Relaxed structures: amorphous Al0.5Si0.5O0.39N0.91 on 4H-SiC

The learned potential PET-MAD made the insulator by melting and quenching. DFT then relaxed each cell, the stacks only partly.

A periodic stack with two interfaces, and hydrogen caps where the channel is cut (Al27C120H24N55O24Si147), relaxed in r2SCAN:
397
Lattice="9.2284 5.328 0 -9.2284 5.328 0 0 0 44.9556" pbc="T T T"
Si -1.606 2.722 0.028
Si -1.535 8.015 0.026
Si 3.079 5.343 0.296
C -4.604 4.421 0.543
C -0.013 1.837 0.618
C 1.54 4.438 0.592
C 4.642 4.461 0.565
C 7.705 4.453 0.645
C -3.079 7.124 0.618
C -0.028 7.089 0.643
C 3.051 7.134 0.602
C 6.108 7.106 0.629
C 1.512 9.772 0.574
C -1.547 4.47 0.683
C -6.124 7.099 0.659
Si -0.001 1.786 2.499
Si -4.605 4.431 2.471
Si -1.541 4.448 2.528
Si 1.533 4.435 2.533
Si 4.625 4.443 2.526
Si 7.696 4.446 2.512
Si -6.145 7.096 2.514
Si -3.078 7.1 2.504
Si -0.01 7.103 2.513
Si 3.076 7.117 2.53
Si 6.143 7.107 2.502
Si 1.526 9.768 2.482
C -1.538 0.888 3.142
C 1.538 0.888 3.142
C -6.152 3.552 3.142
C -3.076 3.552 3.142
C 0 3.552 3.142
C 3.076 3.552 3.142
C 6.152 3.552 3.142
C -4.614 6.216 3.142
C -1.538 6.216 3.142
C 1.538 6.216 3.142
C 4.614 6.216 3.142
C 0 8.88 3.142
Si -1.538 0.888 5.036
Si 1.538 0.888 5.036
Si -6.152 3.552 5.036
Si -3.076 3.552 5.036
Si 0 3.552 5.036
Si 3.076 3.552 5.036
Si 6.152 3.552 5.036
Si -4.614 6.216 5.036
Si -1.538 6.216 5.036
Si 1.538 6.216 5.036
Si 4.614 6.216 5.036
Si 0 8.88 5.036
C -3.076 1.776 5.666
C 0 1.776 5.666
C 3.076 1.776 5.666
C -7.69 4.44 5.666
C -4.614 4.44 5.666
C -1.538 4.44 5.666
C 1.538 4.44 5.666
C 4.614 4.44 5.666
C 7.69 4.44 5.666
C -3.076 7.104 5.666
C 0 7.104 5.666
C 3.076 7.104 5.666
Si -3.076 1.776 7.554
Si 0 1.776 7.554
Si 3.076 1.776 7.554
Si -7.69 4.44 7.554
Si -4.614 4.44 7.554
Si -1.538 4.44 7.554
Si 1.538 4.44 7.554
Si 4.614 4.44 7.554
Si 7.69 4.44 7.554
Si -3.076 7.104 7.554
Si 0 7.104 7.554
Si 3.076 7.104 7.554
C 0 0 8.178
C -4.614 2.664 8.178
C -1.538 2.664 8.178
C 1.538 2.664 8.178
C 4.614 2.664 8.178
C -6.152 5.328 8.178
C -3.076 5.328 8.178
C 0 5.328 8.178
C 3.076 5.328 8.178
C 6.152 5.328 8.178
C -1.538 7.992 8.178
C 1.538 7.992 8.178
Si 0 0 10.071
Si -4.614 2.664 10.071
Si -1.538 2.664 10.071
Si 1.538 2.664 10.071
Si 4.614 2.664 10.071
Si -6.152 5.328 10.071
Si -3.076 5.328 10.071
Si 0 5.328 10.071
Si 3.076 5.328 10.071
Si 6.152 5.328 10.071
Si -1.538 7.992 10.071
Si 1.538 7.992 10.071
C -3.076 1.776 10.702
C 0 1.776 10.702
C 3.076 1.776 10.702
C -7.69 4.44 10.702
C -4.614 4.44 10.702
C -1.538 4.44 10.702
C 1.538 4.44 10.702
C 4.614 4.44 10.702
C 7.69 4.44 10.702
C -3.076 7.104 10.702
C 0 7.104 10.702
C 3.076 7.104 10.702
H -3.076 1.776 11.772
H 0 1.776 11.772
H 3.076 1.776 11.772
H -7.69 4.44 11.772
H -4.614 4.44 11.772
H -1.538 4.44 11.772
H 1.538 4.44 11.772
H 4.614 4.44 11.772
H 7.69 4.44 11.772
H -3.076 7.104 11.772
H 0 7.104 11.772
H 3.076 7.104 11.772
H -3.076 1.776 15.632
H 0 1.776 15.632
H 3.076 1.776 15.632
H -7.69 4.44 15.632
H -4.614 4.44 15.632
H -1.538 4.44 15.632
H 1.538 4.44 15.632
H 4.614 4.44 15.632
H 7.69 4.44 15.632
H -3.076 7.104 15.632
H 0 7.104 15.632
H 3.076 7.104 15.632
C -3.076 1.776 16.702
C 0 1.776 16.702
C 3.076 1.776 16.702
C -7.69 4.44 16.702
C -4.614 4.44 16.702
C -1.538 4.44 16.702
C 1.538 4.44 16.702
C 4.614 4.44 16.702
C 7.69 4.44 16.702
C -3.076 7.104 16.702
C 0 7.104 16.702
C 3.076 7.104 16.702
Si 0 0 17.333
Si -4.614 2.664 17.333
Si -1.538 2.664 17.333
Si 1.538 2.664 17.333
Si 4.614 2.664 17.333
Si -6.152 5.328 17.333
Si -3.076 5.328 17.333
Si 0 5.328 17.333
Si 3.076 5.328 17.333
Si 6.152 5.328 17.333
Si -1.538 7.992 17.333
Si 1.538 7.992 17.333
C 0 0 19.227
C -4.614 2.664 19.227
C -1.538 2.664 19.227
C 1.538 2.664 19.227
C 4.614 2.664 19.227
C -6.152 5.328 19.227
C -3.076 5.328 19.227
C 0 5.328 19.227
C 3.076 5.328 19.227
C 6.152 5.328 19.227
C -1.538 7.992 19.227
C 1.538 7.992 19.227
Si -3.076 1.776 19.85
Si 0 1.776 19.85
Si 3.076 1.776 19.85
Si -7.69 4.44 19.85
Si -4.614 4.44 19.85
Si -1.538 4.44 19.85
Si 1.538 4.44 19.85
Si 4.614 4.44 19.85
Si 7.69 4.44 19.85
Si -3.076 7.104 19.85
Si 0 7.104 19.85
Si 3.076 7.104 19.85
C -3.076 1.776 21.738
C 0 1.776 21.738
C 3.076 1.776 21.738
C -7.69 4.44 21.738
C -4.614 4.44 21.738
C -1.538 4.44 21.738
C 1.538 4.44 21.738
C 4.614 4.44 21.738
C 7.69 4.44 21.738
C -3.076 7.104 21.738
C 0 7.104 21.738
C 3.076 7.104 21.738
Si -1.538 0.888 22.369
Si 1.538 0.888 22.369
Si -6.152 3.552 22.369
Si -3.076 3.552 22.369
Si 0 3.552 22.369
Si 3.076 3.552 22.369
Si 6.152 3.552 22.369
Si -4.614 6.216 22.369
Si -1.538 6.216 22.369
Si 1.538 6.216 22.369
Si 4.614 6.216 22.369
Si 0 8.88 22.369
C -1.538 0.888 24.262
C 1.538 0.888 24.262
C -6.152 3.552 24.262
C -3.076 3.552 24.262
C 0 3.552 24.262
C 3.076 3.552 24.262
C 6.152 3.552 24.262
C -4.614 6.216 24.262
C -1.538 6.216 24.262
C 1.538 6.216 24.262
C 4.614 6.216 24.262
C 0 8.88 24.262
Si 0.001 1.778 24.863
Si -4.622 4.44 24.905
Si -1.54 4.435 24.87
Si 1.553 4.447 24.897
Si 4.605 4.446 24.929
Si -6.15 7.095 24.886
Si -3.075 7.105 24.863
Si -0.003 7.102 24.898
Si 3.068 7.096 24.945
Si 6.15 7.103 24.881
Si -1.542 9.758 24.864
Si 1.546 9.757 24.908
C 0.007 1.772 26.741
C -1.542 4.42 26.738
C -3.077 7.104 26.717
C -1.544 9.739 26.732
C -4.626 4.439 26.802
C 1.569 4.448 26.788
C -6.148 7.082 26.768
C -0.019 7.083 26.795
C 6.15 7.093 26.76
C 1.545 9.737 26.806
C 4.605 4.445 26.875
C 3.056 7.09 26.892
Si -1.531 2.652 27.35
Si 1.56 2.657 27.326
Si -0.005 10.635 27.309
Si -4.609 2.661 27.434
Si -3.068 5.336 27.359
Si -0.003 5.298 27.375
Si 6.183 5.319 27.398
Si -4.602 7.961 27.4
Si -1.562 7.97 27.358
Si -6.162 5.318 27.478
Si 1.486 7.959 27.538
Si 3.072 5.328 27.611
N 9.138 5.302 29.028
N -4.427 2.643 29.149
N 1.568 2.669 29.085
N 0.02 5.134 29.083
N -2.902 5.464 29.057
N 6.429 5.462 29.12
N -4.543 7.762 29.089
N -1.53 2.625 29.154
N -1.721 8.072 29.198
N -6.233 5.336 29.266
N 1.314 7.971 29.255
N 2.841 5.239 29.48
Si -3.031 1.777 29.706
Si -3.166 7.017 29.745
Al 0.08 1.704 29.817
Si 1.368 4.312 29.757
Al -1.553 4.438 29.782
Si 7.736 4.468 29.785
Al 3.152 1.853 29.937
Al 1.382 9.8 30.109
Al -5.218 4.02 30.184
Al -0.198 7.598 30.314
Al 2.327 7.017 30.797
N -0.44 9.322 31.15
Al 3.859 4.714 31.165
N 0.857 1.041 31.348
N -2.996 1.748 31.345
N 2.57 8.825 31.318
N 0.996 3.959 31.364
N -3.266 6.776 31.421
O 0.552 6.542 31.533
N 3.36 2.761 31.601
O -4.113 4.154 31.555
N 5.637 4.329 31.65
N -1.555 4.705 31.575
Si -3.022 5.259 32.135
N 3.482 6.321 32.148
Si -0.026 5.019 32.19
Al 1.662 2.496 32.273
Si 6.317 5.699 32.317
Al -4.163 8.058 32.317
Al 4.881 7.751 32.415
Si 0.088 10.52 32.386
N 7.868 5.713 33.062
Al 2.352 8.857 33.139
N -8.009 4.827 33.608
O -5.152 3.461 33.797
O -3.32 5.241 33.752
N 5.587 6.421 33.786
N 0.024 4.879 33.853
O 1.257 2.276 34.04
O -1.093 7.617 34.038
O -3.97 7.966 34.086
Al 3.73 6.125 34.164
O 1.814 7.469 34.172
Si 7.181 6.291 34.507
Al 0.169 6.567 34.486
O 3.063 4.597 34.725
Si -4.312 4.489 34.84
Al -7.537 6.053 34.824
Al -2.362 8.383 34.774
Al 0.006 3.355 34.888
O 7.131 4.775 35.304
N -5.56 5.64 35.404
N -1.36 2.162 35.461
Al -4.65 7.387 35.633
N 3.649 6.965 35.888
Si 2.066 7.493 35.898
N -3.537 4.032 36.249
Si 2.599 4.119 36.188
N 0.704 6.601 36.224
O 3.14 2.607 36.36
N 0.914 3.777 36.541
N -3.123 8.114 36.548
N -7.966 5.891 36.746
Al -2.644 2.459 36.82
N 1.926 8.925 36.783
Si 6.68 4.514 36.923
Si -6.344 5.047 36.884
N 5.838 5.963 37.269
Al 0.352 5.334 37.377
Si 4.137 6.302 37.379
O 3.186 4.937 37.488
Si 0.506 9.724 37.511
Al 1.119 2.215 37.609
N -1.11 9.236 37.653
Al -1.96 7.386 37.903
Al -3.569 4.683 38.014
N -5.448 4.947 38.364
O -2.673 3.203 38.488
N -0.849 5.959 38.473
O 3.679 7.276 38.604
O 2.515 2.053 38.877
N -0.085 2.225 38.969
N -3.223 6.342 39.062
Al 2.899 8.728 39.141
O 1.139 9.555 39.052
Al -5.159 6.548 39.418
Al -1.611 2.726 39.877
Si 1.226 2.243 40.049
Si -1.618 5.811 39.991
Si 1.053 9.869 40.739
N 1.411 3.707 40.786
N -1.806 4.362 40.875
N 1.356 0.84 41.017
Si 2.687 4.658 41.038
N 2.488 8.863 40.95
N 4.281 4.404 41.087
N -0.622 6.806 41.114
N -2.1 1.463 41.16
O -5.252 6.976 41.175
O -2.881 8.122 41.224
N -0.586 9.592 41.264
N 2.223 6.177 41.551
Si 4.834 3.011 41.719
Si -1.374 8.17 41.748
Si 7.927 5.591 42.15
Si 0.646 6.357 42.242
Si 2.836 7.704 42.173
Al -6.704 6.634 42.322
Si -3.102 1.819 42.543
Si -1.666 4.482 42.575
N 4.454 7.663 43.014
N -0.162 5.192 43.228
N 6.479 5.567 43.213
N 1.417 7.686 43.226
O -0.124 0.325 43.338
O 1.826 2.554 43.345
O 4.689 2.724 43.328
N -2.005 2.962 43.336
O -6.163 5.345 43.337
O -2.848 5.432 43.288
O -1.461 8.112 43.372
Si 4.586 7.968 44.819
Si -0.024 0.073 44.943
Si 1.583 2.632 44.923
Si -6.152 5.326 44.939
Si -0.038 5.315 44.949
Si -3.058 5.357 44.919
Si 6.233 5.362 44.9
Si -4.608 7.987 44.944
Si 1.455 7.974 44.911

A periodic stack with two interfaces, and hydrogen caps where the channel is cut (Al27C120H24N55O24Si147), relaxed in r2SCAN:
397
Lattice="9.2284 5.328 0 -9.2284 5.328 0 0 0 45.4314" pbc="T T T"
Si -4.555 2.693 0.003
Si -9.199 5.339 0.014
Si -4.59 8.004 0.016
Si -1.503 7.995 0.006
Si 1.585 7.987 0.057
C -3.025 1.808 0.609
C 0.033 1.798 0.608
C -4.556 4.466 0.597
C -1.501 4.464 0.627
C 1.575 4.452 0.582
C 4.657 4.455 0.64
C -6.144 7.094 0.604
C -3.05 7.129 0.626
C 0.041 7.097 0.646
C 3.134 7.111 0.628
C -1.506 9.775 0.618
C -7.668 4.439 0.654
Si -3.067 1.785 2.503
Si 0.006 1.78 2.51
Si -4.601 4.446 2.5
Si -1.533 4.443 2.512
Si 1.544 4.44 2.504
Si 4.624 4.445 2.512
Si -6.157 7.098 2.503
Si -3.072 7.107 2.51
Si 0.007 7.099 2.524
Si 3.09 7.103 2.519
Si -1.536 9.766 2.506
Si 1.538 9.767 2.523
C -1.538 0.888 3.142
C 1.538 0.888 3.142
C -6.152 3.552 3.142
C -3.076 3.552 3.142
C 0 3.552 3.142
C 3.076 3.552 3.142
C 6.152 3.552 3.142
C -4.614 6.216 3.142
C -1.538 6.216 3.142
C 1.538 6.216 3.142
C 4.614 6.216 3.142
C 0 8.88 3.142
Si -1.538 0.888 5.036
Si 1.538 0.888 5.036
Si -6.152 3.552 5.036
Si -3.076 3.552 5.036
Si 0 3.552 5.036
Si 3.076 3.552 5.036
Si 6.152 3.552 5.036
Si -4.614 6.216 5.036
Si -1.538 6.216 5.036
Si 1.538 6.216 5.036
Si 4.614 6.216 5.036
Si 0 8.88 5.036
C -3.076 1.776 5.666
C 0 1.776 5.666
C 3.076 1.776 5.666
C -7.69 4.44 5.666
C -4.614 4.44 5.666
C -1.538 4.44 5.666
C 1.538 4.44 5.666
C 4.614 4.44 5.666
C 7.69 4.44 5.666
C -3.076 7.104 5.666
C 0 7.104 5.666
C 3.076 7.104 5.666
Si -3.076 1.776 7.554
Si 0 1.776 7.554
Si 3.076 1.776 7.554
Si -7.69 4.44 7.554
Si -4.614 4.44 7.554
Si -1.538 4.44 7.554
Si 1.538 4.44 7.554
Si 4.614 4.44 7.554
Si 7.69 4.44 7.554
Si -3.076 7.104 7.554
Si 0 7.104 7.554
Si 3.076 7.104 7.554
C 0 0 8.178
C -4.614 2.664 8.178
C -1.538 2.664 8.178
C 1.538 2.664 8.178
C 4.614 2.664 8.178
C -6.152 5.328 8.178
C -3.076 5.328 8.178
C 0 5.328 8.178
C 3.076 5.328 8.178
C 6.152 5.328 8.178
C -1.538 7.992 8.178
C 1.538 7.992 8.178
Si 0 0 10.071
Si -4.614 2.664 10.071
Si -1.538 2.664 10.071
Si 1.538 2.664 10.071
Si 4.614 2.664 10.071
Si -6.152 5.328 10.071
Si -3.076 5.328 10.071
Si 0 5.328 10.071
Si 3.076 5.328 10.071
Si 6.152 5.328 10.071
Si -1.538 7.992 10.071
Si 1.538 7.992 10.071
C -3.076 1.776 10.702
C 0 1.776 10.702
C 3.076 1.776 10.702
C -7.69 4.44 10.702
C -4.614 4.44 10.702
C -1.538 4.44 10.702
C 1.538 4.44 10.702
C 4.614 4.44 10.702
C 7.69 4.44 10.702
C -3.076 7.104 10.702
C 0 7.104 10.702
C 3.076 7.104 10.702
H -3.076 1.776 11.772
H 0 1.776 11.772
H 3.076 1.776 11.772
H -7.69 4.44 11.772
H -4.614 4.44 11.772
H -1.538 4.44 11.772
H 1.538 4.44 11.772
H 4.614 4.44 11.772
H 7.69 4.44 11.772
H -3.076 7.104 11.772
H 0 7.104 11.772
H 3.076 7.104 11.772
H -3.076 1.776 15.632
H 0 1.776 15.632
H 3.076 1.776 15.632
H -7.69 4.44 15.632
H -4.614 4.44 15.632
H -1.538 4.44 15.632
H 1.538 4.44 15.632
H 4.614 4.44 15.632
H 7.69 4.44 15.632
H -3.076 7.104 15.632
H 0 7.104 15.632
H 3.076 7.104 15.632
C -3.076 1.776 16.702
C 0 1.776 16.702
C 3.076 1.776 16.702
C -7.69 4.44 16.702
C -4.614 4.44 16.702
C -1.538 4.44 16.702
C 1.538 4.44 16.702
C 4.614 4.44 16.702
C 7.69 4.44 16.702
C -3.076 7.104 16.702
C 0 7.104 16.702
C 3.076 7.104 16.702
Si 0 0 17.333
Si -4.614 2.664 17.333
Si -1.538 2.664 17.333
Si 1.538 2.664 17.333
Si 4.614 2.664 17.333
Si -6.152 5.328 17.333
Si -3.076 5.328 17.333
Si 0 5.328 17.333
Si 3.076 5.328 17.333
Si 6.152 5.328 17.333
Si -1.538 7.992 17.333
Si 1.538 7.992 17.333
C 0 0 19.227
C -4.614 2.664 19.227
C -1.538 2.664 19.227
C 1.538 2.664 19.227
C 4.614 2.664 19.227
C -6.152 5.328 19.227
C -3.076 5.328 19.227
C 0 5.328 19.227
C 3.076 5.328 19.227
C 6.152 5.328 19.227
C -1.538 7.992 19.227
C 1.538 7.992 19.227
Si -3.076 1.776 19.85
Si 0 1.776 19.85
Si 3.076 1.776 19.85
Si -7.69 4.44 19.85
Si -4.614 4.44 19.85
Si -1.538 4.44 19.85
Si 1.538 4.44 19.85
Si 4.614 4.44 19.85
Si 7.69 4.44 19.85
Si -3.076 7.104 19.85
Si 0 7.104 19.85
Si 3.076 7.104 19.85
C -3.076 1.776 21.738
C 0 1.776 21.738
C 3.076 1.776 21.738
C -7.69 4.44 21.738
C -4.614 4.44 21.738
C -1.538 4.44 21.738
C 1.538 4.44 21.738
C 4.614 4.44 21.738
C 7.69 4.44 21.738
C -3.076 7.104 21.738
C 0 7.104 21.738
C 3.076 7.104 21.738
Si -1.538 0.888 22.369
Si 1.538 0.888 22.369
Si -6.152 3.552 22.369
Si -3.076 3.552 22.369
Si 0 3.552 22.369
Si 3.076 3.552 22.369
Si 6.152 3.552 22.369
Si -4.614 6.216 22.369
Si -1.538 6.216 22.369
Si 1.538 6.216 22.369
Si 4.614 6.216 22.369
Si 0 8.88 22.369
C -1.538 0.888 24.262
C 1.538 0.888 24.262
C -6.152 3.552 24.262
C -3.076 3.552 24.262
C 0 3.552 24.262
C 3.076 3.552 24.262
C 6.152 3.552 24.262
C -4.614 6.216 24.262
C -1.538 6.216 24.262
C 1.538 6.216 24.262
C 4.614 6.216 24.262
C 0 8.88 24.262
Si -3.064 1.774 24.864
Si -0.004 1.767 24.917
Si -4.628 4.439 24.892
Si -1.553 4.444 24.921
Si 1.535 4.442 24.889
Si 4.608 4.435 24.883
Si 7.686 4.446 24.882
Si -6.166 7.093 24.885
Si -3.083 7.099 24.895
Si -0.001 7.111 24.921
Si 3.065 7.1 24.885
Si 1.53 9.752 24.892
C -3.058 1.772 26.712
C -4.686 4.425 26.772
C 1.5 4.445 26.77
C 4.577 4.425 26.774
C 7.653 4.447 26.754
C -6.213 7.066 26.75
C -3.119 7.099 26.794
C -0.031 7.116 26.848
C 3.046 7.082 26.768
C 1.481 9.701 26.775
C -0.02 1.745 26.856
C -1.594 4.452 26.867
Si 4.612 7.952 27.319
Si 4.545 2.634 27.371
Si -1.55 2.652 27.434
Si 1.506 2.669 27.436
Si -6.282 5.269 27.406
Si -0.025 5.341 27.425
Si 3.043 5.325 27.371
Si 6.116 5.34 27.364
Si -1.603 8.014 27.409
Si -0.02 10.582 27.45
Si -3.198 5.349 27.46
Si 1.552 7.951 27.519
O 0.115 5.405 29.049
N 4.791 7.738 28.974
O -1.773 8.256 29.019
N 4.266 2.503 29.087
O -1.529 2.774 29.145
N 1.538 2.869 29.147
N 6.135 5.349 29.121
N -6.501 5.278 29.188
N -3.615 5.321 29.182
N 3.189 5.298 29.188
N -0.055 10.282 29.18
N 1.745 8.005 29.287
Si -5.127 6.173 29.645
Si 3.006 3.541 29.702
Si 7.537 4.445 29.681
Al -3.215 3.457 29.755
Si 4.729 6.228 29.781
Si 1.414 9.61 30.001
Al 0.119 2.524 30.282
Si 2.424 6.834 30.469
Si -0.19 5.513 30.632
O -1.602 6.169 30.877
Al -3.193 5.634 31.147
O 7.455 4.524 31.218
N 3.95 6.719 31.246
O 3.141 3.493 31.294
O -4.934 6.213 31.257
N -0.115 3.975 31.406
O 0.345 1.336 31.5
N -3.248 3.791 31.503
N 1.031 6.428 31.47
N 1.343 9.177 31.762
Al -1.708 3.856 32.466
Si 0.502 7.785 32.508
Si 3.779 3.67 32.767
Al 7.093 4.138 32.818
O 5.341 3.874 32.905
O -3.24 6.106 32.936
Al -4.31 2.858 33.042
Al 0.819 4.453 33.04
N -1.127 7.887 32.965
Al -5.005 5.986 33.093
Al 0.088 1.242 33.183
N -5.554 4.312 33.461
Si 2.008 9.461 33.457
O 3.456 2.181 33.622
N 2.612 4.602 33.604
N -0.819 5.145 33.706
N 7.701 5.633 33.749
Si -1.817 6.524 33.676
N -2.402 2.91 33.838
N 1.368 7.932 34.054
N 0.562 2.826 34.238
O -8.156 5.35 34.191
N 4.837 6.663 34.339
Si 6.525 6.708 34.545
Al 2.335 3.112 34.821
Al -1.066 3.621 34.941
Al 3.475 5.608 34.947
O -2.513 6.97 35.088
Al 8.648 5.35 35.367
Si 1.179 7.518 35.76
O -0.852 9.044 35.789
N -1.807 1.295 36.043
O 2.145 6.221 36.016
N 3.407 4.013 36.139
Si -1.768 7.809 36.223
N -1.562 4.159 36.54
O -0.348 6.824 36.489
N 1.679 8.717 36.852
O -5.191 6.804 37.069
Si 4.37 3.064 37.201
N -3.048 8.342 37.233
O -0.06 0.298 37.53
Al -0.665 5.346 37.619
Si -1.601 1.152 37.687
Si -2.729 3.893 37.741
N -4.514 3.952 37.824
Al 2.701 5.22 37.895
Si 3.092 8.514 38.036
Si 0.629 9.47 38.045
Al -4.331 5.787 38.17
N 6.566 5.542 38.542
Si -2.396 9.223 38.53
O -1.822 2.612 38.612
N 0.878 4.927 38.587
N -2.394 5.415 38.553
N 3.227 6.91 38.607
N 3.946 3.764 38.711
N -0.768 8.634 38.777
N -7.232 4.218 39.07
O -4.343 6.626 39.828
Si 4.603 2.959 40.07
N -2.899 8.909 40.216
Si 0.889 4.829 40.261
Al -2.8 5.591 40.364
Al 6.218 5.595 40.369
Al 3.198 6.935 40.438
Al -1.589 2.81 40.515
Si -1.148 8.205 40.486
Si 1.71 9.584 40.733
N -2.89 3.95 41.092
N 1.809 5.882 41.141
N -1.682 1.141 41.178
N 0.029 3.673 41.175
O 4.68 6.146 41.175
N -1.568 6.676 41.247
O 3.686 3.218 41.345
O -7.503 5.776 41.294
N 0.165 8.9 41.276
N 2.973 8.59 41.398
Al -3.045 3.757 42.848
Al -1.504 0.904 42.926
Si 0.047 3.611 42.901
Al -7.59 6.163 42.95
Al 1.634 6.199 42.912
Si -6.101 3.538 43.047
Al 3.271 3.529 42.96
Al 4.742 6.212 42.957
Si -1.575 6.388 42.951
Al 0.056 8.898 43.073
N 1.527 2.731 43.544
N -4.596 2.749 43.625
N -1.377 2.788 43.608
N 0.035 5.309 43.573
N 3.17 5.336 43.645
N 0.041 0.037 43.689
N -6.229 5.13 43.7
N -2.806 5.416 43.662
N 6.225 5.513 43.699
N -1.315 7.873 43.737
N 1.667 7.966 43.715
O 4.489 2.714 43.856
Si -1.486 2.708 45.409
Si 1.568 2.675 45.403
Si -6.118 5.303 45.408
Si 0.025 5.34 45.423
Si 3.147 5.333 45.423
Si 6.196 5.341 45.382
Si -3.016 5.388 45.377
